Relaxed surfaces of BiSb3O6 (Pnma)

Miller indices refer to the conventional cell with roughly a = 7.9 Å, b = 7.9 Å, c = 11.2 Å. A slab's termination, or an adsorbate's site, needn't be the most stable one. Unless it was free, the lattice is the bulk crystal's, which may come from another functional.

A (131) slab (20 Bi, 120 O and 60 Sb atoms), relaxed in r2SCAN:
200
Lattice="13.8417 0 0 -0.2415 21.1911 0 0 0 31.0003" pbc="T T F"
O 10.937 5.597 7.302
Sb 11.177 7.499 7.717
Sb 10.112 4.087 8.225
O 9.302 7.851 8.161
O 8.612 19.259 8.511
O 8.411 4.967 8.61
Sb 8.701 21.157 8.93
Sb 9.102 10.537 8.956
O 11.01 10.056 9.119
O 7.049 0.18 9.402
Bi 8.012 6.84 9.47
O 11.86 7.184 9.536
Bi 7.776 17.65 9.516
O 6.39 11.527 9.728
O 5.955 18.609 9.835
O 9.261 12.242 9.932
O 11.009 4.389 9.974
Sb 6.696 13.428 10.098
O 8.733 2.529 10.225
Sb 6.86 3.162 10.173
O 8.494 9.423 10.494
O 4.833 13.853 10.543
Sb 12.29 9.959 10.614
Sb 5.603 20.381 10.599
Sb 5.5 10.074 10.727
O 9.406 20.955 10.776
O 4.237 4.118 10.93
Sb 11.261 6.047 11.027
O 9.391 6.676 11.049
O 3.829 11.029 11.034
O 7.159 4.819 11.244
O 11.937 11.763 11.298
O 8.713 18.144 11.306
Sb 4.328 6.017 11.399
Sb 4.506 16.715 11.361
O 6.448 16.288 11.537
O 6.231 2.066 11.732
Bi 10.143 2.357 11.77
Bi 10.138 12.732 11.765
Bi 3.468 12.944 11.828
O 2.432 6.213 11.855
O 11.107 8.97 11.876
Bi 3.45 2.477 11.954
O 7.349 13.215 11.962
O 1.67 17.681 12.19
O 6.832 20.287 12.157
O 1.61 3.444 12.282
Sb 8.762 19.846 12.296
Sb 9.194 9.202 12.351
O 4.576 18.399 12.398
O 6.375 10.44 12.474
O 9.744 4.273 12.588
Sb 2.235 9.228 12.605
Sb 1.973 19.569 12.625
O 4.109 8.604 12.693
O 9.266 11.13 12.792
O 3.922 15.549 12.873
Sb 1.217 5.203 13.031
Sb 8.055 5.193 12.986
O 8.789 1.369 13.056
Sb 0.788 16.202 13.141
Sb 7.7 16.178 13.087
O 0.11 19.977 13.077
O 4.997 5.812 13.256
O 13.417 10.177 13.302
O 4.807 12.775 13.424
Sb 6.669 12.123 13.488
O 12.956 17.145 13.5
Sb 6.935 1.782 13.576
O 2.508 10.899 13.657
Sb 13.474 12.091 13.723
Sb 0.112 1.544 13.843
O 4.297 2.986 13.792
O 7.288 17.943 13.841
O 2.038 1.097 14.035
O 7.209 3.699 13.998
O 1.569 8.147 14.151
O 11.554 12.305 14.181
Bi 5.471 8.445 14.295
Bi 12.582 8.537 14.314
O 6.487 15.134 14.281
Bi 5.437 18.884 14.26
Bi 12.606 19.037 14.371
O 2.643 19.286 14.472
O 11.106 2.524 14.576
O 2.424 5.142 14.608
O 10.734 9.511 14.698
Sb 4.567 15.304 14.741
O 0.182 3.253 14.833
Sb 4.353 4.696 14.779
O 1.68 16.498 14.894
Sb 11.381 4.442 14.988
Sb 11.372 15.382 15.025
O 5.058 10.373 15.065
O 13.233 14.712 15.061
O 4.594 17.216 15.223
O 13.346 0.429 15.388
Sb 3.353 11.284 15.413
Sb 10.333 11.302 15.396
O 9.515 4.865 15.462
O 4.085 7.464 15.538
Sb 3.268 1.027 15.604
Sb 10.247 1.045 15.587
O 0.254 11.9 15.612
O 8.765 16.304 15.777
O 8.542 1.957 15.935
O 0.126 18.808 15.94
Sb 2.219 7.888 16.013
Sb 1.986 18.138 15.975
O 11.679 17.023 16.106
Sb 9.247 7.633 16.222
O 13.418 9.076 16.168
O 2.866 2.818 16.302
Sb 8.792 18.217 16.259
O 11.176 7.187 16.392
O 2.495 9.805 16.424
O 10.716 14.234 16.528
Bi 0.753 14.483 16.629
Bi 1.018 3.792 16.686
Bi 8.129 3.884 16.705
Bi 7.922 14.637 16.741
O 6.871 18.386 16.719
O 2.046 0.024 16.819
O 12.032 4.183 16.849
O 6.392 8.63 17.002
O 11.562 11.232 16.965
O 9.304 9.344 17.208
Sb 13.488 10.785 17.157
O 6.071 15.578 17.159
Sb 0.127 0.238 17.278
O 11.092 1.431 17.344
Sb 6.665 10.547 17.424
Sb 6.931 0.207 17.513
O 0.403 16.376 17.501
O 8.552 20.745 17.576
O 0.183 2.153 17.698
O 8.603 6.517 17.744
O 4.811 10.961 17.944
O 13.249 13.543 17.923
Sb 5.659 17.342 17.914
Sb 12.571 17.319 17.859
Sb 5.545 7.136 18.014
Sb 12.383 7.127 17.97
O 9.436 17.972 18.127
O 4.335 1.2 18.208
O 9.491 3.725 18.308
Sb 11.365 3.101 18.395
O 3.856 8.056 18.412
Sb 11.386 13.951 18.375
O 7.225 1.889 18.526
Sb 4.406 3.128 18.65
O 8.783 15.122 18.603
O 11.99 8.885 18.718
Sb 4.597 13.674 18.704
O 6.527 13.234 18.843
O 11.689 15.839 18.81
Bi 10.15 9.852 19.047
O 6.01 20.305 19.038
O 2.493 3.36 19.125
O 11.168 6.116 19.145
Bi 3.457 9.972 19.231
Bi 9.891 20.577 19.172
Bi 3.22 20.789 19.235
O 7.369 10.263 19.268
O 6.91 17.232 19.463
Sb 9.272 6.313 19.601
Sb 8.852 16.805 19.64
O 1.663 0.566 19.703
O 4.645 15.377 19.694
O 6.441 7.51 19.756
O 9.772 1.3 19.966
O 4.209 5.653 19.951
Sb 2.34 6.282 19.973
O 9.363 8.211 20.07
O 3.953 12.565 20.224
Sb 8.1 2.255 20.274
Sb 1.31 2.37 20.386
Sb 7.755 13.14 20.401
O 5.107 2.906 20.506
O 8.526 19.668 20.457
Sb 6.74 9.168 20.827
O 4.867 9.8 20.775
Sb 6.662 20.092 20.902
O 2.591 7.941 21.026
O 4.339 0.087 21.068
O 7.404 14.911 21.165
O 7.211 0.802 21.272
O 1.74 5.145 21.464
Bi 5.588 5.489 21.53
Bi 5.582 15.871 21.484
O 6.552 12.15 21.598
O 2.59 2.274 21.881
Sb 4.498 1.793 22.044
Sb 4.658 12.364 22.071
O 5.189 7.363 22.39
O 4.747 14.261 22.489
O 4.298 4.479 22.839
Sb 3.488 8.242 22.775
Sb 2.423 4.831 23.283
O 2.663 6.732 23.699

A (122) slab (16 Bi, 96 O and 48 Sb atoms), relaxed in r2SCAN:
160
Lattice="13.7554 0 0 4.5508 17.3724 0 0 0 29.0301" pbc="T T F"
Sb 4.528 4.518 7.308
O 5.356 2.773 7.597
O 3.204 6.931 7.647
Bi 14.967 6.349 7.974
O 14.323 8.35 8.135
O 2.837 4.109 8.267
Sb 4.396 8.158 8.609
Sb 11.586 8.112 8.72
O 3.119 9.652 8.675
O 5.454 5.421 8.793
O 10.032 10.711 9.084
O 12.46 6.384 9.181
Sb 14.997 9.827 9.219
Bi 5.639 1.615 9.285
Sb 8.141 10.229 9.382
O 7.505 12.07 9.577
O 9.922 7.694 9.692
O 3.643 1.759 9.851
O 15.246 6.039 10.021
Sb 2.501 3.346 10.079
O 12.395 9.206 10.144
Sb 11.306 11.844 10.051
Sb 4.69 11.909 10.185
O 10.157 13.426 10.157
O 6.413 3.18 10.422
O 4.033 7.501 10.456
O 5.487 10.134 10.508
O 17.033 14.501 10.577
Sb 5.686 4.981 10.7
Bi 8.174 13.648 10.785
Sb 12.645 5.362 10.879
Bi 15.073 13.858 10.878
O 15.167 8.86 10.952
O 3.799 4.485 11.066
O 14.35 15.828 11.072
O 16.74 11.574 11.179
O 8.315 9.792 11.319
O 10.733 5.478 11.405
Sb 2.323 7.16 11.425
Sb 9.474 7.001 11.471
Sb 11.576 15.521 11.636
Sb 4.403 15.741 11.589
O 5.593 12.835 11.704
O 16.855 17.202 11.664
O 10.934 11.109 11.86
O 5.446 0.901 12.006
O 13.297 6.853 11.979
O 12.467 13.812 12.106
Bi 12.601 8.834 12.213
Bi 5.715 8.974 12.243
Sb 14.96 17.299 12.202
Sb 3.542 0.401 12.342
O 10.584 8.259 12.499
O 8.411 12.513 12.52
O 2.879 2.232 12.602
O 9.868 15.128 12.591
O 3.706 9.219 12.823
Sb 9.22 10.735 12.815
O 15.299 13.513 12.924
Sb 6.748 2.018 13.005
Sb 16.33 10.824 12.978
O 12.373 16.605 13.082
Sb 13.829 2.036 13.242
O 5.597 3.607 13.2
O 6.433 10.573 13.428
O 4.051 15.01 13.402
O 0.895 0.26 13.5
O 12.472 4.588 13.626
Sb 5.781 12.413 13.64
Bi 3.585 3.821 13.812
Sb 12.65 12.799 13.816
Bi 10.468 4.007 13.878
O 15.169 16.31 13.914
O 3.873 11.947 13.97
O 9.755 5.988 14.118
O 12.142 1.666 14.234
O 8.311 17.339 14.273
O 10.737 12.923 14.353
Sb 9.45 14.434 14.407
Sb 16.101 14.611 14.356
Sb 13.613 5.843 14.623
Sb 6.963 5.667 14.674
O 12.326 7.355 14.677
O 6.371 1.24 14.796
O 0.997 2.939 14.757
O 13.308 14.29 14.912
O 7.894 3.968 15.116
O 5.435 8.331 15.06
Sb 10.413 7.479 15.214
Bi 12.595 16.27 15.153
Bi 5.723 16.457 15.218
Sb 3.527 7.864 15.39
O 10.591 15.69 15.405
O 3.862 2.645 15.53
O 5.256 5.268 15.628
O 2.874 9.704 15.602
Sb 4.683 0.87 15.788
O 17.467 16.67 15.83
O 10.69 3.673 15.948
Sb 11.764 0.888 16.025
O 7.764 6.765 16.106
Sb 6.733 9.454 16.052
Sb 13.843 9.543 16.215
O 5.602 11.059 16.207
O 1.878 0.673 16.428
O 13.195 5.149 16.44
O 14.652 7.764 16.51
O 12.479 12.019 16.531
Sb 1.215 2.504 16.688
Sb 8.103 2.979 16.828
Bi 3.593 11.303 16.787
Bi 10.462 11.443 16.817
O 10.596 6.466 16.924
O 13.067 2.004 17.024
O 9.766 13.425 17.051
O 12.129 9.169 17.17
O 3.715 7.443 17.327
O 6.208 3.075 17.366
Sb 4.904 4.537 17.441
Sb 11.488 4.757 17.394
Sb 6.985 13.118 17.605
Sb 13.589 13.277 17.559
O 12.33 14.799 17.625
O 14.748 10.486 17.711
O 6.323 8.704 17.851
O 8.713 4.45 17.958
O 5.509 15.793 17.964
O 7.896 11.417 18.078
Bi 7.99 6.42 18.152
Bi 14.889 6.63 18.246
Sb 10.418 14.916 18.151
Sb 17.378 15.297 18.33
O 6.03 5.777 18.454
O 3.821 10.144 18.522
O 5.275 12.777 18.574
O 16.65 17.098 18.608
Sb 4.618 8.369 18.845
O 12.907 6.851 18.873
O 10.668 11.072 18.886
Sb 11.757 8.434 18.979
O 7.817 14.238 19.009
Sb 6.807 16.932 18.951
O 1.114 1.146 19.179
O 13.141 12.584 19.338
O 15.559 8.207 19.453
Sb 14.922 10.048 19.648
Bi 12.874 1.291 19.745
Sb 8.067 10.45 19.811
O 10.603 13.894 19.849
O 13.031 9.567 19.947
O 17.609 14.857 20.237
Sb 11.477 12.165 20.31
O 6.189 10.625 20.355
Sb 4.911 12.12 20.421
O 6.47 16.169 20.764
O 8.74 11.927 20.895
Bi 8.096 13.929 21.056
O 13.157 0.133 21.433
O 6.104 13.347 21.383
Sb 4.779 15.759 21.722

A (001) slab (4 Bi, 24 O and 12 Sb atoms), relaxed in r2SCAN:
40
Lattice="7.9119 0 0 0 8.0609 0 0 0 27.019" pbc="T T F"
O 5.934 7.98 7.329
Sb 4.127 8.013 8.072
Sb 7.741 8.013 8.072
O 4.405 1.501 9.238
O 7.463 1.501 9.238
O 4.448 6.566 9.391
O 7.419 6.566 9.391
O 1.978 0.01 9.916
Bi 5.934 1.881 10.623
Sb 1.978 1.807 10.712
Sb 5.934 6.257 10.67
Bi 1.978 6.141 10.789
O 5.934 8.038 11.501
O 0.496 1.477 12.014
O 3.46 1.477 12.014
O 0.452 6.584 12.174
O 3.504 6.584 12.174
O 1.978 4.118 12.849
Sb 0.16 0.064 13.367
Sb 3.796 0.064 13.367
Sb 0.16 4.094 13.652
Sb 3.796 4.094 13.652
O 1.978 0.087 14.17
O 0.452 2.554 14.845
O 3.504 2.554 14.845
O 0.496 5.507 15.005
O 3.46 5.507 15.005
O 5.934 4.007 15.518
Bi 1.978 2.11 16.23
Sb 5.934 2.226 16.349
Sb 1.978 5.837 16.307
Bi 5.934 5.911 16.396
O 1.978 4.041 17.103
O 4.448 2.536 17.628
O 7.419 2.536 17.628
O 4.405 5.531 17.781
O 7.463 5.531 17.781
Sb 4.127 3.983 18.947
Sb 7.741 3.983 18.947
O 5.934 3.949 19.69

A (013) slab (16 Bi, 96 O and 48 Sb atoms), relaxed in r2SCAN:
160
Lattice="8.0609 0 0 0 26.2677 0 0 0 32.7077" pbc="T T F"
Sb 0.077 26.238 7.387
O 0.107 1.93 7.471
O 0.013 23.649 8.139
O 6.577 26.033 8.564
O 1.52 26.016 8.739
Sb 0.073 3.277 8.878
Sb 6.277 23.353 8.853
Bi 1.925 23.285 8.973
O 1.433 21.309 9.449
O 6.584 21.466 9.351
O 6.577 2.556 9.825
O 1.513 2.445 9.966
Sb 7.961 20.537 10.384
Sb 1.81 0.566 10.529
Bi 6.181 0.596 10.459
Sb 3.939 20.371 10.619
Sb 0.067 7.127 10.661
O 0.099 9.078 10.749
O 3.902 22.37 10.736
O 6.559 24.092 10.681
O 1.462 24.035 10.867
O 0.019 0.217 11.261
O 4.007 17.621 11.384
O 0.002 4.433 11.46
O 6.572 6.891 11.828
O 5.486 20.118 11.828
O 7.954 21.766 11.95
O 1.514 6.866 11.995
O 2.541 20.086 12.01
Sb 5.79 17.31 12.109
Sb 7.963 23.756 12.051
Bi 1.932 4.058 12.249
Sb 6.26 4.102 12.166
Sb 0.064 10.411 12.18
Bi 2.108 17.278 12.222
Sb 3.948 23.65 12.263
O 5.489 15.429 12.611
O 6.583 2.209 12.734
O 2.575 15.299 12.709
O 1.476 2.093 12.87
O 6.57 9.665 13.114
O 1.513 9.558 13.238
O 5.503 22.862 13.178
O 2.538 22.754 13.329
Bi 6.183 7.693 13.728
Sb 4.101 14.519 13.655
Bi 5.942 20.88 13.736
Sb 7.99 1.334 13.829
Sb 1.815 7.672 13.784
Sb 2.228 20.851 13.821
Sb 0.075 14.374 13.88
O 5.516 18.075 13.924
O 6.582 4.898 13.975
O 0.108 16.366 13.993
Sb 3.955 1.185 14.112
O 3.937 3.178 14.127
O 1.483 4.864 14.147
O 2.56 18.034 14.115
O 0.027 7.326 14.524
O 4.021 20.511 14.549
O 8.06 11.54 14.712
O 4.03 24.749 14.914
O 6.592 14.104 15.083
O 4.121 15.763 15.206
O 5.503 0.97 15.308
O 7.968 2.652 15.315
Sb 7.996 4.638 15.345
O 1.479 14.07 15.257
Sb 4.118 17.758 15.3
Sb 6.263 11.204 15.425
O 2.546 0.95 15.486
Bi 1.923 11.181 15.511
Sb 0.07 17.64 15.528
Sb 3.967 4.507 15.599
Sb 5.824 24.412 15.64
Bi 2.107 24.38 15.72
O 6.581 9.32 16.006
O 1.48 9.221 16.141
O 5.511 22.505 16.125
O 2.544 22.393 16.27
O 6.575 16.847 16.438
O 5.51 3.751 16.566
O 1.48 16.735 16.583
O 2.55 3.652 16.701
Bi 6.137 14.86 16.987
Sb 7.997 8.465 17.109
Sb 1.793 14.828 17.068
Bi 5.954 1.791 17.197
O 6.576 12.022 17.222
Sb 4.1 21.6 17.18
Sb 2.233 1.768 17.283
Sb 3.966 8.334 17.363
O 3.937 10.32 17.393
O 1.473 12.002 17.399
Sb 0.087 21.481 17.408
O 0.091 23.477 17.502
O 5.51 25.17 17.451
O 2.561 25.135 17.625
O 0 14.491 17.794
O 4.029 1.432 17.996
O 4.057 5.646 18.184
O 8.051 18.728 18.159
O 5.513 8.107 18.561
O 7.968 9.794 18.581
Sb 7.985 11.786 18.595
O 6.59 21.206 18.592
O 2.551 8.074 18.733
O 4.138 22.874 18.715
O 1.486 21.164 18.784
Sb 4.105 24.865 18.828
Sb 5.845 5.3 18.924
Sb 3.959 11.638 18.879
Sb 6.259 18.389 18.886
Bi 2.153 5.279 18.98
Bi 1.912 18.36 18.972
Sb 0.071 24.72 19.053
O 6.569 16.485 19.379
O 5.543 3.414 19.469
O 1.473 16.377 19.53
O 2.54 3.307 19.594
O 5.506 10.879 19.837
O 2.552 10.762 19.974
O 6.605 23.941 19.998
O 1.458 23.811 20.096
Sb 7.978 15.59 20.445
Sb 4.095 2.561 20.528
Sb 2.23 8.87 20.542
Bi 5.963 8.914 20.459
Bi 6.138 21.962 20.485
Sb 1.76 21.93 20.599
O 5.544 6.106 20.712
Sb 3.933 15.484 20.657
O 6.571 19.153 20.698
O 3.923 17.473 20.758
O 2.542 6.081 20.879
O 1.455 19.121 20.879
O 4.032 8.539 21.247
O 8.038 21.619 21.323
O 4.049 12.754 21.446
O 5.493 15.205 21.841
O 4.129 3.894 21.959
Sb 4.098 5.845 22.047
O 2.529 15.147 22.027
O 7.932 16.869 21.972
Sb 7.97 18.869 22.089
Bi 2.15 12.376 22.249
Sb 5.84 12.406 22.179
Sb 3.93 18.702 22.324
O 5.543 10.527 22.742
O 2.546 10.416 22.883
O 5.464 17.93 23.259
O 2.553 17.774 23.357
Bi 5.955 15.954 23.735
Sb 4.103 9.694 23.829
Sb 2.246 15.887 23.855
O 5.55 13.224 23.969
O 2.547 13.206 24.144
O 4.043 15.59 24.569
O 4.138 11.042 25.237
Sb 4.108 13.002 25.32

A (012) slab (12 Bi, 72 O and 36 Sb atoms), relaxed in r2SCAN:
120
Lattice="8.0609 0 0 0 19.4166 0 0 0 30.0942" pbc="T T F"
Sb 0.086 17.667 7.324
O 0.019 14.975 7.623
O 0.112 0.165 7.746
Sb 6.283 14.564 8.276
Bi 1.93 14.474 8.383
O 6.586 17.257 8.445
O 1.437 12.446 8.52
O 6.588 12.62 8.452
O 1.527 17.212 8.616
Sb 7.964 11.53 9.313
Sb 0.077 1.254 9.365
Sb 3.941 11.321 9.518
O 4.007 8.483 9.814
O 3.905 13.273 9.969
O 6.581 0.374 10.169
O 6.564 14.985 10.203
O 1.52 0.244 10.287
O 1.467 14.894 10.376
Sb 5.789 8.054 10.476
Sb 1.816 17.712 10.519
Bi 6.187 17.748 10.454
Bi 2.107 8.005 10.583
O 2.572 5.972 10.73
O 5.485 6.116 10.656
O 5.487 10.87 10.668
O 2.541 10.809 10.842
O 7.956 12.478 11.063
O 0.026 17.242 11.18
Sb 4.098 5.045 11.532
Sb 7.968 14.422 11.497
Sb 0.075 4.862 11.731
Sb 3.95 14.279 11.688
O 0.003 1.941 12.08
O 0.106 6.806 12.177
O 5.516 8.504 12.394
O 5.504 13.349 12.459
O 2.559 8.432 12.576
O 2.539 13.219 12.589
Sb 6.267 1.487 12.718
Bi 5.943 11.301 12.677
Bi 1.926 1.444 12.799
Sb 2.229 11.26 12.756
O 6.592 4.394 12.872
O 1.483 4.335 13.036
O 6.583 18.946 12.967
O 1.479 18.821 13.084
O 4.121 6.011 13.27
O 4.021 10.802 13.415
Sb 4.117 7.962 13.697
Sb 0.069 7.805 13.903
Sb 7.996 17.913 13.911
Sb 3.958 17.716 14.152
O 3.937 0.259 14.508
O 4.032 14.915 14.488
O 6.575 1.982 14.63
O 6.575 6.871 14.669
O 1.477 1.933 14.801
O 1.481 6.737 14.792
Sb 1.795 4.775 14.949
Bi 6.138 4.82 14.876
Sb 5.825 14.459 15.145
Bi 2.108 14.414 15.218
O 5.511 12.497 15.302
O 5.507 17.301 15.293
O 2.544 12.363 15.425
O 2.545 17.252 15.464
O 0.001 4.319 15.606
O 7.968 18.975 15.587
Sb 7.988 1.518 15.942
Sb 3.965 1.321 16.183
Sb 4.1 11.429 16.191
Sb 0.087 11.272 16.397
O 8.052 8.432 16.679
O 0.09 13.223 16.824
O 5.509 0.413 17.01
O 2.552 0.288 17.127
O 5.513 14.899 17.058
O 2.562 14.84 17.222
Sb 6.259 7.974 17.339
Bi 5.957 17.79 17.295
Bi 1.912 7.933 17.417
Sb 2.237 17.747 17.376
O 6.57 6.015 17.505
O 6.589 10.802 17.518
O 1.474 5.885 17.635
O 1.486 10.73 17.7
O 4.137 12.428 17.917
O 4.033 17.293 18.015
Sb 7.98 4.955 18.406
Sb 4.106 14.372 18.363
Sb 3.938 4.812 18.597
Sb 0.067 14.189 18.562
O 4.056 1.992 18.914
O 3.926 6.756 19.031
O 6.572 8.425 19.253
O 1.457 8.364 19.426
O 1.455 13.118 19.438
O 6.602 13.262 19.364
Bi 6.137 11.229 19.511
Bi 2.157 1.486 19.64
Sb 5.847 1.522 19.575
Sb 1.759 11.18 19.619
O 5.498 4.34 19.718
O 5.551 18.99 19.807
O 2.534 4.249 19.891
O 2.551 18.86 19.925
O 7.935 5.961 20.125
O 8.037 10.751 20.28
Sb 7.971 7.913 20.576
Sb 4.108 17.98 20.729
Sb 3.933 7.704 20.781
O 5.558 2.022 21.478
O 2.555 1.977 21.649
O 2.558 6.614 21.643
O 5.468 6.788 21.574
Bi 5.961 4.76 21.711
Sb 2.253 4.67 21.819
O 4.142 19.069 22.349
O 4.05 4.259 22.472
Sb 4.116 1.567 22.77

A (212) slab (16 Bi, 96 O and 48 Sb atoms), relaxed in r2SCAN:
160
Lattice="13.8417 0 0 -4.6944 17.1269 0 0 0 30.0346" pbc="T T F"
O 3.988 0.062 7.31
Sb 2.133 0.532 7.701
O -3.203 15.794 7.966
Bi 0.67 15.988 8.28
O -0.649 14.39 8.397
Bi 7.925 15.944 8.393
O 13.438 0.701 8.825
O 6.499 13.594 8.877
Sb 4.596 14.101 9.083
Sb -2.487 14.305 9.087
O 3.964 12.252 9.35
O 6.084 16.443 9.311
O 2.431 0.968 9.596
Sb 0.812 12.423 9.877
Sb 7.699 12.395 9.934
O 6.443 10.858 9.988
O 8.754 15.024 10.073
O 1.645 14.21 10.241
O 0.323 16.837 10.151
O -0.594 9.935 10.268
Sb -0.284 1.74 10.487
Sb 4.526 10.739 10.462
Sb -2.444 10.435 10.675
O -2.215 15.364 10.748
O -0.879 12.801 10.816
O 11.651 1.575 10.944
O 10.725 8.59 10.969
O 4.617 14.59 10.984
Sb 3.311 0.01 11.077
Sb 10.397 0.07 11.075
Bi 0.778 8.742 11.302
O -0.586 7.167 11.412
Bi 7.872 8.75 11.375
O 1.689 11.463 11.397
O 0.347 0.273 11.677
O 7.275 13.143 11.697
O 6.461 6.304 11.886
O 8.706 10.624 11.862
Sb 1.925 15.276 11.892
Sb 8.805 15.556 11.98
Sb 4.559 6.781 12.148
Sb 11.412 7.083 12.069
O 4.586 11.703 12.171
O 6.878 16.009 12.156
O 3.949 4.93 12.409
O 6.041 9.155 12.368
O 0.066 15.199 12.542
O -2.188 10.884 12.594
Bi 5.434 13.576 12.647
Bi -1.291 13.598 12.736
Sb 0.869 5.143 12.926
Sb 7.698 5.127 12.909
O 6.46 3.568 12.997
O 8.732 7.796 13.04
O 2.616 13.763 12.997
O 0.382 9.535 13.197
O -0.565 2.651 13.266
O 1.712 6.916 13.309
Sb 1.968 11.907 13.313
Sb 4.552 3.421 13.511
Sb 8.788 11.641 13.549
Sb 11.411 3.146 13.648
O -2.178 8.137 13.735
O 0.102 12.379 13.73
O -0.838 5.53 13.831
O 10.728 1.293 13.944
O 6.877 11.455 14.04
O 4.633 7.264 14.051
Sb -1.331 9.901 14.098
Sb 5.654 9.884 14.15
Bi 0.797 1.427 14.292
Bi 7.865 1.483 14.335
O 8.564 16.96 14.435
O 1.705 4.167 14.455
O 7.312 5.852 14.694
O 9.451 10.143 14.685
O 8.729 3.345 14.817
Sb 8.821 8.273 14.946
O 1.762 16.14 14.855
Sb 1.974 7.955 14.981
Sb -0.157 16.587 15.088
Sb 6.691 16.906 15.054
O 4.63 4.388 15.217
O 6.902 8.72 15.18
O 6.047 1.881 15.341
O -0.787 14.718 15.35
O 11.654 3.567 15.58
O 0.1 7.9 15.6
Bi -1.28 6.307 15.743
Bi 5.494 6.251 15.699
Sb -3.846 14.959 15.936
Sb 3.01 14.976 15.884
O 8.726 0.47 15.984
O 1.787 13.405 15.994
O 2.631 6.441 16.091
O 0.355 2.203 16.203
O 8.562 12.481 16.304
O -2.999 16.723 16.3
Sb 1.948 4.587 16.387
Sb 8.807 4.312 16.524
Sb -0.124 13.22 16.485
O 11.647 0.818 16.725
Sb 6.696 12.954 16.722
O 0.082 5.082 16.768
O 8.282 15.325 16.837
O 6.899 4.166 17.038
O 6.048 11.097 17.038
O -0.068 17.064 16.995
Sb 5.661 2.607 17.126
Sb 12.49 2.591 17.108
Bi 9.956 11.262 17.299
Bi 3.23 11.284 17.388
O -2.99 13.976 17.441
O 8.598 9.661 17.493
O 9.41 2.803 17.625
O 2.623 15.706 17.666
Sb 8.799 0.952 17.886
O 1.786 8.851 17.878
O 4.078 13.157 17.864
Sb 1.947 0.651 17.966
O 6.898 1.43 18.149
Sb -0.14 9.305 18.055
Sb 6.739 9.584 18.142
O -0.042 14.237 18.173
O 1.389 11.717 18.338
O -0.83 7.461 18.358
O 0.103 0.567 18.622
O 6.975 13.397 18.637
Bi 0.792 16.111 18.659
Bi 7.886 16.118 18.732
Sb 2.962 7.664 18.96
Sb 10.047 7.723 18.958
O 1.708 6.159 19.09
O 4.047 10.27 19.051
O -2.06 16.27 19.066
O 9.544 12.059 19.218
O 10.88 9.496 19.287
Sb -2.734 14.425 19.359
Sb -0.199 5.993 19.547
Sb 4.138 14.121 19.572
O 7.019 10.651 19.794
O 9.258 14.925 19.767
O 8.342 8.023 19.883
O -0.09 9.836 19.962
O 2.222 14.002 20.047
Sb 0.965 12.465 20.101
Sb 7.852 12.438 20.158
O 10.928 6.766 20.439
O 2.58 8.418 20.724
O 4.7 12.608 20.685
Sb -2.69 10.556 20.948
Sb 4.069 10.76 20.951
O -0.08 7.032 21.209
O 2.165 11.266 21.157
Bi 0.74 8.916 21.641
O 9.314 10.471 21.637
Bi 7.994 8.872 21.754
O -1.975 9.066 22.069
Sb 11.226 7.202 22.333
O 9.371 7.672 22.724

A (102) slab (12 Bi, 72 O and 36 Sb atoms), relaxed in r2SCAN with the first 68 atoms held:
120
Lattice="7.9119 0 0 0 19.6602 0 0 0 31.6789" pbc="T T F"
O 5.934 17.421 11.844
Sb 4.109 17.899 12.483
Sb 7.759 17.899 12.483
O 4.403 0.185 12.567
O 7.465 0.185 12.567
O 4.403 15.021 12.697
O 7.465 15.021 12.697
O 1.978 13.404 12.95
Bi 1.978 11.32 13.326
Bi 5.934 1.341 13.429
Sb 5.934 11.506 13.366
Sb 1.978 1.315 13.618
O 1.978 4.456 14.032
O 1.978 19.05 13.998
O 4.45 12.498 14.252
O 7.418 12.498 14.252
O 4.45 17.516 14.399
O 7.418 17.516 14.399
Sb 4.109 14.428 14.553
Sb 7.759 14.428 14.553
Sb 0.153 4.892 14.701
Sb 3.803 4.892 14.701
O 0.494 1.805 14.855
O 3.462 1.805 14.855
O 0.494 6.822 15.001
O 3.462 6.822 15.001
O 5.934 14.864 15.222
O 5.934 0.27 15.256
Sb 5.934 18.005 15.635
Bi 1.978 17.979 15.824
Sb 1.978 7.814 15.887
Bi 5.934 8 15.928
O 5.934 5.917 16.303
O 5.934 10.811 16.457
O 0.447 4.299 16.556
O 3.509 4.299 16.556
O 0.447 19.135 16.687
O 3.509 19.135 16.687
Sb 0.153 1.421 16.77
Sb 3.803 1.421 16.77
Sb 4.109 11.289 17.097
Sb 7.759 11.289 17.097
O 4.403 13.235 17.18
O 7.465 13.235 17.18
O 4.403 8.411 17.311
O 7.465 8.411 17.311
O 1.978 1.899 17.41
O 1.978 6.793 17.564
Bi 1.978 4.71 17.939
Sb 5.934 4.896 17.98
Bi 5.934 14.391 18.043
Sb 1.978 14.365 18.232
O 1.978 12.44 18.611
O 1.978 17.506 18.645
O 4.45 5.888 18.866
O 7.418 5.888 18.866
O 4.45 10.905 19.012
O 7.418 10.905 19.012
Sb 4.109 7.818 19.166
Sb 7.759 7.818 19.166
Sb 0.153 17.942 19.314
Sb 3.803 17.942 19.314
O 0.494 14.855 19.468
O 3.462 14.855 19.468
O 0.494 0.212 19.615
O 3.462 0.212 19.615
O 5.934 8.254 19.835
O 5.934 13.321 19.869
O 5.934 4.463 7.289
Sb 4.127 4.923 7.881
Sb 7.741 4.923 7.881
O 4.41 6.857 7.946
O 7.458 6.857 7.946
Bi 5.934 7.966 8.862
Sb 1.978 7.975 8.978
O 1.978 6.04 9.359
O 1.978 11.103 9.476
O 4.45 4.491 9.79
O 7.417 4.491 9.79
Sb 0.165 11.518 10.111
Sb 3.791 11.518 10.111
O 0.491 8.438 10.239
O 3.465 8.438 10.239
O 0.501 13.447 10.379
O 3.455 13.447 10.379
O 5.934 6.911 10.675
Sb 5.934 4.974 11.017
Bi 1.978 4.944 11.17
Sb 1.978 14.43 11.28
Bi 5.934 14.622 11.309
O 5.934 12.531 11.688
O 0.423 10.91 11.959
O 3.533 10.91 11.959
O 0.451 6.096 12.058
O 3.505 6.096 12.058
Sb 0.156 8.041 12.154
Sb 3.8 8.041 12.154
O 1.978 8.528 12.796
Sb 5.934 11.39 20.268
Bi 1.978 11.399 20.425
Sb 1.978 1.212 20.513
Bi 5.934 1.326 20.54
O 5.934 18.922 20.894
O 0.447 17.345 21.167
O 3.508 17.345 21.167
O 0.473 12.53 21.322
O 3.483 12.53 21.322
Sb 0.16 14.466 21.383
Sb 3.796 14.466 21.383
O 4.404 1.795 21.897
O 7.464 1.795 21.897
O 1.978 14.952 22.028
O 1.978 0.173 22.178
Bi 1.978 17.741 22.559
Sb 5.934 17.914 22.59
O 4.452 18.9 23.473
O 7.416 18.9 23.473
Sb 4.127 1.176 23.734
Sb 7.741 1.176 23.734
O 5.934 1.579 24.366
